Relaxed structures from a DFT study of Sb substituting for Si at the (111) twin boundary in MnP-type NiSi

They can include metastable forms and reference structures, such as a clean host or a free molecule. Learned potentials proposed many of the starting structures, and made any amorphous part.

A slab (Ni120SbSi119), relaxed in r2SCAN with the first 42 atoms held:
240
Lattice="10.3848 6.2326 0 -7.9396 6.2326 0 0 0 37.08" pbc="T T F"
Si -6.46 6.604 17.323
Si -0.352 6.603 17.323
Si 5.756 6.603 17.323
Ni -4.723 5.061 17.432
Ni 1.385 5.062 17.432
Ni 7.494 5.061 17.432
Si -2.501 4.282 17.643
Si 3.607 4.282 17.643
Si 1.776 10.515 17.643
Ni 2.162 2.571 17.686
Si -0.055 3.265 17.675
Ni 0.33 8.804 17.686
Ni 6.438 8.804 17.686
Si -1.886 9.498 17.675
Si 4.222 9.498 17.675
Si -4.05 7.264 17.844
Si 2.059 7.263 17.844
Si 8.167 7.263 17.844
Ni 0.085 1.333 18.978
Ni -0.811 5.036 18.977
Ni 5.298 5.035 18.977
Ni -1.746 7.565 18.978
Ni 4.362 7.565 18.978
Ni 3.466 11.268 18.977
Si -4.04 7.27 20.108
Si 2.068 7.269 20.108
Si 8.176 7.269 20.108
Ni 2.168 2.575 20.275
Si -0.048 3.268 20.272
Si -2.494 4.283 20.309
Si 3.614 4.283 20.309
Ni 0.337 8.808 20.275
Ni 6.445 8.808 20.275
Si -1.879 9.5 20.272
Si 4.229 9.5 20.272
Si 1.783 10.516 20.309
Ni -4.713 5.064 20.511
Ni 1.395 5.064 20.511
Ni 7.504 5.064 20.511
Si -6.449 6.605 20.629
Si -0.341 6.605 20.629
Si 5.767 6.605 20.629
Ni -0.963 0.998 6.497
Ni -2.795 7.231 6.497
Ni 3.313 7.231 6.497
Ni -1.705 4.898 6.86
Ni 4.403 4.897 6.86
Ni 2.572 11.13 6.86
Si -5.634 5.252 7.184
Si 0.474 5.253 7.184
Si 6.582 5.252 7.184
Si 0.713 1.931 7.528
Si -1.795 2.801 7.473
Si 4.313 2.801 7.473
Si -1.118 8.164 7.528
Si 4.99 8.164 7.528
Si 2.482 9.034 7.473
Ni -3.955 3.648 7.609
Ni 2.153 3.648 7.609
Ni 0.322 9.88 7.609
Ni -5.078 7.368 7.868
Ni 1.03 7.368 7.868
Ni 7.139 7.368 7.868
Si -3.359 5.816 8.052
Si 2.749 5.816 8.052
Si 8.857 5.816 8.052
Ni -7.156 6.215 8.806
Ni -1.048 6.215 8.806
Ni 5.06 6.215 8.805
Ni -0.143 3.711 8.914
Ni 5.965 3.711 8.914
Ni 4.134 9.944 8.914
Si -4.022 4.026 9.793
Si 2.086 4.026 9.793
Si 0.255 10.258 9.793
Ni -2.26 2.535 9.916
Ni 3.849 2.535 9.916
Ni 2.017 8.768 9.916
Si -0.001 1.756 10.109
Si -5.481 6.988 10.109
Si 0.627 6.988 10.109
Si 6.735 6.988 10.109
Si -1.832 7.989 10.109
Si 4.276 7.989 10.108
Ni -3.241 6.218 10.315
Ni 2.867 6.218 10.315
Ni 8.975 6.218 10.314
Si -1.517 4.671 10.481
Si 4.591 4.671 10.48
Si 2.759 10.904 10.481
Ni -5.394 4.994 11.281
Ni 0.714 4.994 11.281
Ni 6.822 4.994 11.281
Ni 1.688 2.5 11.529
Ni -0.143 8.732 11.529
Ni 5.965 8.732 11.529
Si -2.162 2.814 12.206
Si 3.946 2.814 12.206
Si 2.115 9.046 12.206
Ni -0.447 1.292 12.439
Ni -2.278 7.524 12.439
Ni 3.83 7.524 12.439
Si -3.677 5.758 12.604
Si 2.431 5.758 12.604
Si 8.539 5.758 12.603
Si -6.139 6.747 12.669
Si -0.03 6.747 12.669
Si 6.078 6.747 12.669
Ni -1.43 4.983 12.79
Ni 4.678 4.983 12.79
Ni 2.847 11.215 12.79
Si 0.279 3.452 13.023
Si -1.552 9.685 13.023
Si 4.556 9.684 13.023
Ni -3.562 3.758 13.736
Ni 2.546 3.758 13.736
Ni 0.715 9.991 13.736
Ni -4.412 7.507 13.989
Ni 1.697 7.506 13.989
Ni 7.805 7.507 13.989
Si -0.324 1.557 14.73
Si -2.155 7.79 14.73
Si 3.953 7.789 14.73
Ni -6.545 6.264 14.98
Ni -0.437 6.264 14.98
Ni 5.671 6.264 14.98
Si -1.846 4.518 15.084
Si 4.262 4.518 15.084
Si 2.431 10.751 15.084
Si -4.311 5.503 15.171
Si 1.797 5.503 15.171
Si 7.906 5.503 15.171
Ni 0.403 3.721 15.306
Ni -1.428 9.954 15.307
Ni 4.679 9.954 15.306
Si 2.115 2.201 15.48
Si 0.284 8.433 15.48
Si 6.392 8.433 15.48
Ni -1.718 2.547 16.219
Ni -3.549 8.78 16.219
Ni 2.559 8.78 16.22
Ni -2.574 6.266 16.494
Ni 3.534 6.266 16.494
Ni 9.643 6.267 16.495
Ni -2.559 6.269 21.45
Ni 3.547 6.269 21.45
Ni 9.656 6.27 21.451
Ni -1.707 2.552 21.734
Ni -3.538 8.782 21.733
Ni 2.568 8.785 21.734
Si 2.129 2.201 22.477
Si 0.296 8.432 22.479
Si 6.402 8.434 22.474
Ni 0.418 3.722 22.638
Ni -1.415 9.953 22.634
Ni 4.694 9.955 22.631
Si -4.3 5.508 22.771
Si 1.809 5.506 22.774
Si 7.916 5.505 22.769
Si -1.831 4.524 22.874
Si 4.274 4.522 22.866
Si 2.445 10.757 22.873
Ni -6.536 6.27 22.982
Ni -0.425 6.266 22.98
Ni 5.679 6.266 22.974
Si -0.31 1.563 23.218
Si -2.142 7.79 23.218
Si 3.963 7.792 23.213
Ni 7.821 7.508 23.949
Ni -4.395 7.505 23.959
Ni 1.707 7.502 23.966
Ni -3.554 3.767 24.21
Ni 2.558 3.762 24.212
Ni 0.725 9.994 24.213
Si 0.301 3.454 24.931
Si -1.536 9.68 24.921
Si 4.569 9.681 24.917
Ni -1.412 4.99 25.182
Ni 4.693 4.989 25.162
Ni 2.863 11.226 25.176
Si -3.655 5.762 25.349
Si 2.443 5.754 25.346
Si 8.56 5.767 25.33
Si -0.008 6.744 25.299
Si 6.107 6.74 25.28
Si -6.112 6.752 25.296
Ni -0.419 1.296 25.51
Ni -2.255 7.522 25.513
Ni 3.854 7.522 25.501
Si -2.14 2.82 25.702
Si 3.96 2.814 25.72
Si 2.133 9.05 25.721
Ni -0.124 8.732 26.437
Ni 5.99 8.726 26.419
Ni 1.704 2.506 26.455
Ni 6.86 4.98 26.647
Ni -5.358 4.971 26.652
Ni 0.737 4.975 26.689
Si -1.505 4.674 27.503
Si 4.61 4.679 27.463
Si 2.786 10.922 27.483
Ni -3.229 6.203 27.648
Ni 2.901 6.215 27.607
Ni 9.012 6.218 27.605
Si -5.493 6.955 27.848
Si -1.802 7.952 27.831
Si 4.315 7.968 27.818
Si 0.043 1.731 27.868
Ni -2.232 2.479 27.946
Si 6.747 6.946 27.855
Si 0.639 6.961 27.873
Ni 3.873 2.507 27.981
Ni 2.041 8.736 27.984
Si -3.963 4.024 28.172
Si 2.159 4.063 28.191
Si 0.337 10.293 28.16
Ni 6.033 3.731 28.912
Ni -0.13 3.696 29.013
Ni 4.153 9.939 28.968
Ni -7.199 6.209 29.248
Ni 5.038 6.203 29.229
Ni -1.073 6.203 29.253
Si -3.202 5.829 30.021
Si 2.893 5.947 29.995
Si 8.969 5.885 29.976
Ni -4.986 7.363 30.024
Ni 1.009 7.371 30.107
Ni 7.123 7.384 30.08
Si -1.925 2.945 30.249
Si 4.411 2.793 30.328
Ni 0.363 9.863 30.329
Ni -4.03 3.634 30.361
Ni 2.3 3.674 30.353
Si -1.207 8.221 30.385
Si 4.854 8.174 30.391
Si 2.488 9.008 30.355
Si 0.633 5.215 30.585
Si 6.699 5.221 30.604
Si -5.544 5.272 30.569
Sb 0.577 1.935 30.989

A slab (Ni120SbSi119), relaxed in r2SCAN with the first 42 atoms held:
240
Lattice="10.3848 6.2326 0 -7.9396 6.2326 0 0 0 37.08" pbc="T T F"
Si -6.46 6.604 17.323
Si -0.352 6.603 17.323
Si 5.756 6.603 17.323
Ni -4.723 5.061 17.432
Ni 1.385 5.062 17.432
Ni 7.494 5.061 17.432
Si -2.501 4.282 17.643
Si 3.607 4.282 17.643
Si 1.776 10.515 17.643
Ni 2.162 2.571 17.686
Si -0.055 3.265 17.675
Ni 0.33 8.804 17.686
Ni 6.438 8.804 17.686
Si -1.886 9.498 17.675
Si 4.222 9.498 17.675
Si -4.05 7.264 17.844
Si 2.059 7.263 17.844
Si 8.167 7.263 17.844
Ni 0.085 1.333 18.978
Ni -0.811 5.036 18.977
Ni 5.298 5.035 18.977
Ni -1.746 7.565 18.978
Ni 4.362 7.565 18.978
Ni 3.466 11.268 18.977
Si -4.04 7.27 20.108
Si 2.068 7.269 20.108
Si 8.176 7.269 20.108
Ni 2.168 2.575 20.275
Si -0.048 3.268 20.272
Si -2.494 4.283 20.309
Si 3.614 4.283 20.309
Ni 0.337 8.808 20.275
Ni 6.445 8.808 20.275
Si -1.879 9.5 20.272
Si 4.229 9.5 20.272
Si 1.783 10.516 20.309
Ni -4.713 5.064 20.511
Ni 1.395 5.064 20.511
Ni 7.504 5.064 20.511
Si -6.449 6.605 20.629
Si -0.341 6.605 20.629
Si 5.767 6.605 20.629
Ni -0.961 1.002 6.497
Ni -2.792 7.235 6.497
Ni 3.316 7.235 6.497
Ni -1.703 4.902 6.86
Ni 4.405 4.902 6.86
Ni 2.574 11.135 6.86
Si -5.632 5.257 7.184
Si 0.476 5.257 7.184
Si 6.584 5.257 7.184
Si 0.715 1.936 7.529
Si -1.793 2.805 7.472
Si 4.315 2.805 7.473
Si -1.116 8.168 7.528
Si 4.992 8.168 7.529
Si 2.484 9.038 7.472
Ni -3.953 3.652 7.609
Ni 2.155 3.652 7.609
Ni 0.324 9.885 7.609
Ni -5.076 7.372 7.868
Ni 1.032 7.373 7.868
Ni 7.141 7.372 7.868
Si -3.357 5.82 8.052
Si 2.751 5.82 8.052
Si 8.859 5.82 8.052
Ni -7.154 6.22 8.805
Ni -1.046 6.22 8.805
Ni 5.062 6.22 8.805
Ni -0.141 3.715 8.914
Ni 5.967 3.715 8.914
Ni 4.135 9.948 8.914
Si -4.02 4.03 9.793
Si 2.088 4.03 9.793
Si 0.257 10.262 9.793
Ni -2.258 2.539 9.916
Ni 3.85 2.539 9.916
Ni 2.019 8.772 9.916
Si 0.001 1.761 10.108
Si -5.479 6.992 10.109
Si 0.629 6.992 10.109
Si 6.737 6.992 10.109
Si -1.831 7.993 10.108
Si 4.277 7.993 10.109
Ni -3.24 6.223 10.314
Ni 2.868 6.223 10.314
Ni 8.976 6.223 10.314
Si -1.516 4.675 10.48
Si 4.592 4.675 10.481
Si 2.761 10.908 10.48
Ni -5.393 4.998 11.281
Ni 0.715 4.998 11.281
Ni 6.823 4.998 11.281
Ni 1.69 2.503 11.529
Ni -0.142 8.736 11.529
Ni 5.966 8.736 11.529
Si -2.161 2.817 12.206
Si 3.948 2.817 12.206
Si 2.116 9.049 12.206
Ni -0.446 1.295 12.438
Ni -2.277 7.527 12.439
Ni 3.831 7.527 12.439
Si -3.676 5.761 12.603
Si 2.432 5.761 12.604
Si 8.54 5.761 12.603
Si -6.138 6.75 12.669
Si -0.03 6.75 12.669
Si 6.079 6.75 12.669
Ni -1.429 4.986 12.79
Ni 4.679 4.986 12.79
Ni 2.848 11.218 12.79
Si 0.28 3.455 13.023
Si -1.552 9.687 13.023
Si 4.556 9.688 13.023
Ni -3.561 3.76 13.736
Ni 2.547 3.76 13.736
Ni 0.715 9.993 13.735
Ni -4.411 7.509 13.989
Ni 1.698 7.509 13.989
Ni 7.805 7.509 13.989
Si -0.323 1.558 14.729
Si -2.155 7.791 14.73
Si 3.953 7.791 14.73
Ni -6.545 6.265 14.98
Ni -0.437 6.266 14.98
Ni 5.671 6.265 14.98
Si -1.845 4.519 15.084
Si 4.263 4.519 15.084
Si 2.431 10.752 15.084
Si -4.31 5.505 15.171
Si 1.798 5.505 15.171
Si 7.906 5.505 15.171
Ni 0.403 3.723 15.307
Ni -1.428 9.955 15.307
Ni 4.68 9.956 15.307
Si 2.115 2.202 15.479
Si 0.284 8.435 15.479
Si 6.392 8.434 15.48
Ni -1.718 2.548 16.219
Ni -3.549 8.781 16.219
Ni 2.559 8.781 16.22
Ni -2.574 6.267 16.495
Ni 3.534 6.267 16.495
Ni 9.643 6.267 16.494
Ni 9.657 6.27 21.448
Ni -2.561 6.27 21.451
Ni 3.546 6.267 21.455
Ni -1.709 2.549 21.732
Ni -3.542 8.785 21.736
Ni 2.569 8.784 21.734
Si 2.13 2.2 22.482
Si 0.295 8.43 22.473
Si 6.403 8.432 22.477
Ni 0.418 3.718 22.634
Ni -1.416 9.953 22.635
Ni 4.695 9.954 22.635
Si -4.301 5.509 22.774
Si 1.811 5.498 22.777
Si 7.916 5.505 22.77
Si -1.835 4.52 22.862
Si 4.276 4.521 22.88
Si 2.446 10.758 22.866
Ni -6.533 6.268 22.982
Ni -0.426 6.262 22.972
Ni 5.68 6.265 22.98
Si -0.314 1.556 23.215
Si -2.142 7.792 23.212
Si 3.965 7.793 23.217
Ni -4.396 7.506 23.971
Ni 1.711 7.503 23.957
Ni 7.812 7.501 23.963
Ni -3.553 3.762 24.211
Ni 2.566 3.753 24.226
Ni 0.727 9.992 24.202
Si 0.302 3.438 24.921
Si -1.539 9.68 24.923
Si 4.574 9.684 24.924
Ni -1.413 4.977 25.151
Ni 4.687 4.978 25.191
Ni 2.861 11.222 25.165
Si -3.655 5.757 25.348
Si 2.448 5.756 25.34
Si 8.549 5.751 25.338
Si -6.111 6.744 25.303
Si -0.005 6.734 25.283
Si 6.097 6.735 25.297
Ni -0.425 1.282 25.503
Ni -2.247 7.514 25.494
Ni 3.851 7.523 25.508
Si -2.145 2.811 25.718
Si 2.131 9.051 25.715
Si 3.966 2.799 25.77
Ni 1.707 2.496 26.446
Ni -0.121 8.726 26.416
Ni 5.984 8.726 26.43
Ni -5.368 4.984 26.661
Ni 0.737 4.972 26.654
Ni 6.841 4.973 26.669
Si -1.519 4.677 27.455
Si 4.606 4.666 27.507
Si 2.773 10.914 27.469
Ni -3.222 6.225 27.628
Ni 2.893 6.21 27.61
Ni 9.001 6.21 27.607
Si 0.022 1.726 27.823
Si 0.63 6.955 27.837
Si -1.82 7.98 27.81
Si 4.31 7.957 27.83
Si 6.74 6.945 27.878
Si -5.463 6.962 27.891
Ni -2.253 2.497 27.98
Ni 3.863 2.522 28.05
Ni 2.037 8.736 27.977
Si -3.958 4.056 28.166
Si 2.135 4.053 28.181
Si 0.323 10.287 28.161
Ni -0.14 3.709 28.941
Ni 4.173 9.954 28.934
Ni 6.038 3.719 28.963
Ni -7.196 6.201 29.241
Ni -1.077 6.186 29.211
Ni 5.02 6.198 29.241
Si -3.236 5.883 29.991
Si 2.863 5.878 29.984
Si 8.962 5.895 29.988
Ni -5.113 7.348 30.135
Ni 7.101 7.346 30.11
Ni 1.051 7.361 30.051
Si -1.801 2.757 30.344
Ni -3.928 3.618 30.332
Ni 2.076 3.627 30.343
Si -1.104 8.171 30.307
Si 2.53 8.998 30.343
Ni 0.407 9.861 30.319
Si 0.556 1.949 30.382
Si 4.881 8.205 30.389
Si -5.53 5.206 30.597
Si 0.549 5.237 30.592
Si 6.673 5.19 30.673
Sb 4.389 2.893 30.947

A slab (Ni120SbSi119), relaxed in r2SCAN with the first 42 atoms held:
240
Lattice="10.3848 6.2326 0 -7.9396 6.2326 0 0 0 37.08" pbc="T T F"
Si -6.46 6.604 17.323
Si -0.352 6.603 17.323
Si 5.756 6.603 17.323
Ni -4.723 5.061 17.432
Ni 1.385 5.062 17.432
Ni 7.494 5.061 17.432
Si -2.501 4.282 17.643
Si 3.607 4.282 17.643
Si 1.776 10.515 17.643
Ni 2.162 2.571 17.686
Si -0.055 3.265 17.675
Ni 0.33 8.804 17.686
Ni 6.438 8.804 17.686
Si -1.886 9.498 17.675
Si 4.222 9.498 17.675
Si -4.05 7.264 17.844
Si 2.059 7.263 17.844
Si 8.167 7.263 17.844
Ni 0.085 1.333 18.978
Ni -0.811 5.036 18.977
Ni 5.298 5.035 18.977
Ni -1.746 7.565 18.978
Ni 4.362 7.565 18.978
Ni 3.466 11.268 18.977
Si -4.04 7.27 20.108
Si 2.068 7.269 20.108
Si 8.176 7.269 20.108
Ni 2.168 2.575 20.275
Si -0.048 3.268 20.272
Si -2.494 4.283 20.309
Si 3.614 4.283 20.309
Ni 0.337 8.808 20.275
Ni 6.445 8.808 20.275
Si -1.879 9.5 20.272
Si 4.229 9.5 20.272
Si 1.783 10.516 20.309
Ni -4.713 5.064 20.511
Ni 1.395 5.064 20.511
Ni 7.504 5.064 20.511
Si -6.449 6.605 20.629
Si -0.341 6.605 20.629
Si 5.767 6.605 20.629
Ni -0.959 1 6.498
Ni -2.791 7.232 6.498
Ni 3.317 7.232 6.498
Ni -1.701 4.899 6.861
Ni 4.407 4.899 6.861
Ni 2.575 11.132 6.861
Si -5.63 5.254 7.185
Si 0.478 5.254 7.185
Si 6.586 5.254 7.185
Si 0.717 1.933 7.529
Si -1.791 2.803 7.473
Si 4.317 2.802 7.473
Si -1.115 8.166 7.529
Si 4.993 8.166 7.529
Si 2.485 9.035 7.473
Ni -3.951 3.649 7.61
Ni 2.157 3.649 7.61
Ni 0.325 9.882 7.61
Ni -5.074 7.37 7.869
Ni 1.034 7.37 7.869
Ni 7.142 7.37 7.869
Si -3.356 5.817 8.053
Si 2.752 5.817 8.053
Si 8.86 5.817 8.053
Ni -7.153 6.217 8.806
Ni -1.044 6.217 8.806
Ni 5.064 6.217 8.806
Ni -0.14 3.713 8.915
Ni 5.968 3.713 8.915
Ni 4.137 9.945 8.915
Si -4.019 4.027 9.794
Si 2.089 4.027 9.794
Si 0.258 10.26 9.794
Ni -2.257 2.537 9.917
Ni 3.851 2.537 9.916
Ni 2.02 8.769 9.917
Si 0.002 1.758 10.109
Si -5.478 6.99 10.11
Si 0.63 6.99 10.11
Si 6.738 6.99 10.11
Si -1.83 7.991 10.109
Si 4.279 7.991 10.109
Ni -3.239 6.22 10.315
Ni 2.87 6.22 10.315
Ni 8.978 6.22 10.315
Si -1.515 4.673 10.481
Si 4.593 4.673 10.481
Si 2.762 10.906 10.481
Ni -5.392 4.996 11.281
Ni 0.716 4.996 11.282
Ni 6.824 4.996 11.282
Ni 1.691 2.501 11.53
Ni -0.141 8.734 11.53
Ni 5.968 8.734 11.53
Si -2.16 2.815 12.207
Si 3.949 2.815 12.207
Si 2.117 9.048 12.207
Ni -0.444 1.293 12.439
Ni -2.276 7.525 12.439
Ni 3.832 7.526 12.439
Si -3.675 5.759 12.604
Si 2.433 5.759 12.604
Si 8.541 5.759 12.604
Si -6.137 6.748 12.669
Si -0.029 6.748 12.669
Si 6.08 6.748 12.67
Ni -1.428 4.984 12.791
Ni 4.68 4.984 12.791
Ni 2.849 11.217 12.791
Si 0.281 3.453 13.024
Si -1.551 9.686 13.024
Si 4.557 9.686 13.023
Ni -3.56 3.759 13.737
Ni 2.548 3.759 13.736
Ni 0.716 9.991 13.736
Ni -4.41 7.508 13.989
Ni 1.698 7.508 13.99
Ni 7.806 7.507 13.99
Si -0.323 1.558 14.73
Si -2.154 7.79 14.73
Si 3.954 7.79 14.73
Ni -6.544 6.265 14.981
Ni -0.436 6.264 14.98
Ni 5.672 6.265 14.98
Si -1.845 4.519 15.085
Si 4.264 4.519 15.084
Si 2.432 10.751 15.085
Si -4.31 5.504 15.171
Si 1.799 5.504 15.171
Si 7.906 5.504 15.171
Ni 0.404 3.722 15.307
Ni -1.428 9.954 15.307
Ni 4.68 9.955 15.307
Si 2.116 2.201 15.479
Si 0.285 8.434 15.48
Si 6.393 8.434 15.48
Ni -1.717 2.548 16.219
Ni -3.549 8.78 16.219
Ni 2.56 8.78 16.22
Ni -2.573 6.267 16.495
Ni 3.535 6.267 16.495
Ni 9.643 6.267 16.495
Ni -2.559 6.27 21.449
Ni 9.657 6.27 21.449
Ni 3.545 6.269 21.455
Ni -1.706 2.552 21.736
Ni -3.539 8.784 21.735
Ni 2.571 8.782 21.734
Si 2.128 2.205 22.479
Si 0.302 8.427 22.478
Si 6.403 8.429 22.473
Ni 0.416 3.723 22.645
Ni -1.41 9.951 22.627
Ni 4.695 9.951 22.633
Si -4.3 5.507 22.77
Si 1.812 5.502 22.78
Si 7.917 5.505 22.768
Si -1.832 4.525 22.87
Si 4.274 4.521 22.871
Si 2.445 10.756 22.866
Ni -6.534 6.266 22.977
Ni -0.424 6.265 22.983
Ni 5.683 6.264 22.976
Si -0.311 1.559 23.217
Si -2.141 7.793 23.213
Si 3.966 7.79 23.217
Ni -4.398 7.508 23.965
Ni 1.718 7.496 23.966
Ni 7.814 7.502 23.959
Ni -3.552 3.759 24.204
Ni 2.555 3.767 24.22
Ni 0.725 9.993 24.204
Si 0.299 3.451 24.937
Si -1.535 9.687 24.915
Si 4.573 9.687 24.922
Ni -1.41 4.99 25.174
Ni 4.692 4.985 25.166
Ni 2.855 11.222 25.166
Si -3.656 5.757 25.333
Si 8.545 5.755 25.337
Si -6.111 6.732 25.287
Si 0.002 6.742 25.295
Si 6.093 6.74 25.291
Si 2.468 5.757 25.403
Ni -0.424 1.282 25.502
Ni -2.253 7.525 25.501
Ni 3.854 7.527 25.509
Si -2.147 2.81 25.712
Si 3.973 2.827 25.725
Si 2.133 9.05 25.709
Ni 1.72 2.487 26.421
Ni -0.124 8.739 26.423
Ni 5.976 8.724 26.437
Ni -5.356 4.971 26.653
Ni 0.749 4.98 26.693
Ni 6.839 4.98 26.669
Si -1.504 4.666 27.469
Si 4.567 4.707 27.494
Si 2.781 10.906 27.465
Ni -3.197 6.208 27.606
Ni 9.009 6.201 27.607
Ni 2.822 6.204 27.726
Si 0.053 1.698 27.818
Si 4.296 7.927 27.843
Si -1.796 7.97 27.821
Si -5.459 6.936 27.863
Si 0.617 6.99 27.858
Si 6.753 6.955 27.857
Ni -2.228 2.488 27.974
Ni 3.879 2.487 27.985
Ni 2.047 8.731 27.972
Si 2.171 4.006 28.169
Si -3.936 4.052 28.162
Si 0.325 10.283 28.165
Ni -0.107 3.672 28.927
Ni 6.002 3.715 28.939
Ni 4.197 9.956 28.924
Ni -7.168 6.182 29.239
Ni -1.078 6.215 29.23
Ni 5.071 6.19 29.223
Si -3.212 5.888 29.998
Si 9.009 5.893 29.993
Ni -5.069 7.33 30.091
Ni 1.036 7.418 30.095
Ni 7.16 7.36 30.081
Si -1.736 2.744 30.344
Ni 2.221 3.535 30.331
Ni -3.859 3.625 30.331
Si 0.714 5.234 30.295
Si 4.962 8.233 30.337
Si 2.517 9.096 30.29
Ni 0.37 9.872 30.335
Si 0.629 1.929 30.409
Si 4.378 2.702 30.355
Si -1.19 8.215 30.403
Si -5.488 5.189 30.617
Si 6.721 5.216 30.587
Sb 3.119 5.987 31.057
